Relaxed surfaces of Sr5Si2N6 (C2/m)

Miller indices refer to the conventional cell with roughly a = 6.5 Å, b = 10.6 Å, c = 6.3 Å, beta = 96.0°. A slab's termination, or an adsorbate's site, needn't be the most stable one. Unless it was free, the lattice is the bulk crystal's, which may come from another functional.

A (11-1) slab (18 N, 6 Si and 15 Sr atoms), relaxed in r2SCAN with the first 13 atoms held:
39
Lattice="6.1561 0 0 3.0555 7.814 0 0 0 27.4645" pbc="T T F"
Sr 8.067 6.165 12.24
Sr 6.191 2.394 12.424
N 3.193 3.641 12.544
N 4.115 0.838 13.038
N 5.763 4.928 13.131
Si 3.228 2.227 13.657
Sr 5.239 7.27 13.732
Si 4.195 4.499 13.807
N 1.66 1.798 14.334
N 3.308 5.888 14.426
N 4.23 3.085 14.921
Sr 7.388 4.333 15.041
Sr 5.512 0.562 15.225
Sr 4.217 2.55 7.803
Sr 5.228 7.134 7.905
N 5.543 0.429 8.102
N 3.433 5.43 8.53
N 2.026 1.681 8.688
Sr 7.529 4.091 8.725
Si 8.625 6.798 9.122
Si 6.569 1.282 9.3
N 7.029 6.332 9.703
N 5.688 2.702 9.823
N 3.454 7.683 10.437
Sr 3.624 1.045 10.597
Sr 4.822 5.004 10.657
Sr 2.601 1.723 16.808
Sr 3.799 5.681 16.868
N 7.024 6.857 17.028
N 1.735 4.024 17.642
N 0.393 0.395 17.761
Si 7.01 5.444 18.165
Si 8.009 7.743 18.342
Sr 6.05 2.635 18.739
N 5.397 5.045 18.776
N 3.989 1.296 18.934
N 8.036 6.297 19.362
Sr 5.25 7.407 19.56
Sr 3.206 4.177 19.662

A (10-1) slab (30 N, 10 Si and 25 Sr atoms), relaxed in r2SCAN with the first 15 atoms held:
65
Lattice="8.3902 0 0 0 10.2905 0 0 0 28.1658" pbc="T T F"
N 0.648 0 12.759
N 6.656 5.145 12.878
Si 7.733 0 13.999
N 6.763 1.468 14.031
N 6.763 8.822 14.031
Sr 4.773 0 14.083
N 2.782 1.468 14.134
Sr 0.577 2.967 14.083
Sr 4.773 3.383 14.083
Sr 4.773 6.908 14.083
Sr 0.577 7.324 14.083
N 2.782 8.822 14.134
Si 1.812 0 14.167
N 2.89 5.145 15.288
N 0.507 0 15.407
N 4.593 0 7.939
Sr 0.325 0 8.175
Sr 4.597 2.639 8.863
Sr 4.597 7.652 8.863
Si 3.232 0 8.997
N 2.241 1.465 9.015
N 2.241 8.826 9.015
N 6.834 1.448 9.141
N 6.834 8.843 9.141
Si 5.831 0 9.158
Sr 0.196 3.169 9.198
Sr 0.196 7.122 9.198
N 6.872 5.145 10.21
N 4.496 0 10.507
N 4.538 3.673 11.396
Si 5.5 5.145 11.367
N 4.538 6.618 11.396
Sr 2.508 1.727 11.526
Sr 2.508 8.564 11.526
Sr 6.687 2.071 11.587
N 0.574 3.686 11.609
Si 7.979 5.145 11.629
N 0.574 6.605 11.609
Sr 6.687 8.22 11.587
Sr 2.575 5.145 11.969
Sr 6.97 5.145 16.197
Si 1.566 5.145 16.537
Sr 7.037 1.727 16.64
Sr 2.858 2.071 16.579
N 0.581 3.686 16.557
N 0.581 6.605 16.557
Sr 2.858 8.22 16.579
Sr 7.037 8.564 16.64
N 5.008 3.673 16.77
Si 4.046 5.145 16.799
N 5.008 6.618 16.77
N 5.049 0 17.658
N 2.674 5.145 17.956
Si 3.714 0 19.008
N 2.711 1.448 19.025
Sr 0.959 3.169 18.968
Sr 0.959 7.122 18.968
N 2.711 8.843 19.025
Si 6.313 0 19.169
N 7.304 1.465 19.151
N 7.304 8.826 19.151
Sr 4.949 2.639 19.303
Sr 4.949 7.652 19.303
Sr 0.83 0 19.991
N 4.952 0 20.227

A (20-1) slab (24 N, 8 Si and 20 Sr atoms), relaxed in r2SCAN with the first 22 atoms held:
52
Lattice="8.4067 0 0 -2.1085 8.138 0 0 0 28.1685" pbc="T T F"
N 4.726 0.992 11.779
N 6.523 3.314 11.779
N 3.578 3.737 12.09
Sr 7.096 1.015 12.488
Sr 0.76 3.69 12.488
Sr 2.917 6.477 12.488
N 0.098 6.43 12.886
N 1.059 1.037 13.198
N 5.56 6.853 13.198
Si -1.229 7.457 13.537
Sr 3.573 0.986 14.084
Sr 6.24 4.432 14.084
Si 0.526 6.099 14.631
N 0.347 4.381 14.971
N 2.144 6.703 14.971
N -0.801 7.126 15.282
Sr 0.646 1.728 15.68
Sr 2.717 4.404 15.68
Sr 4.787 7.079 15.68
N 6.235 1.681 16.079
N 3.289 2.104 16.39
N 5.087 4.426 16.39
Sr 2.826 2.303 8.004
Sr 1.245 5.775 8.548
N 2.506 0.024 8.566
N -1.168 5.768 8.802
Si -1.174 7.464 8.798
Sr 7.436 3.203 9.388
Sr 5.537 0.08 9.463
N 8.098 0.254 9.514
N 4.463 3.009 9.71
N 1.596 3.479 9.793
N 3.269 5.829 10.043
Si 3.145 4.125 10.345
Sr 5.791 5.752 10.837
Sr 2.233 0.941 10.988
Si 4.904 2.7 11.427
Si 4.909 2.718 16.742
Sr -0.827 4.477 17.181
Sr 1.913 7.804 17.332
Si 6.668 1.293 17.824
N 4.435 7.727 18.126
N -0.191 1.939 18.376
N 5.35 2.409 18.458
N 1.714 5.164 18.655
Sr 4.276 5.338 18.706
Sr 2.377 2.215 18.781
Si 0.471 6.092 19.371
N 0.465 7.789 19.366
N -1.1 5.394 19.603
Sr -1.948 7.781 19.62
Sr 6.987 3.115 20.165
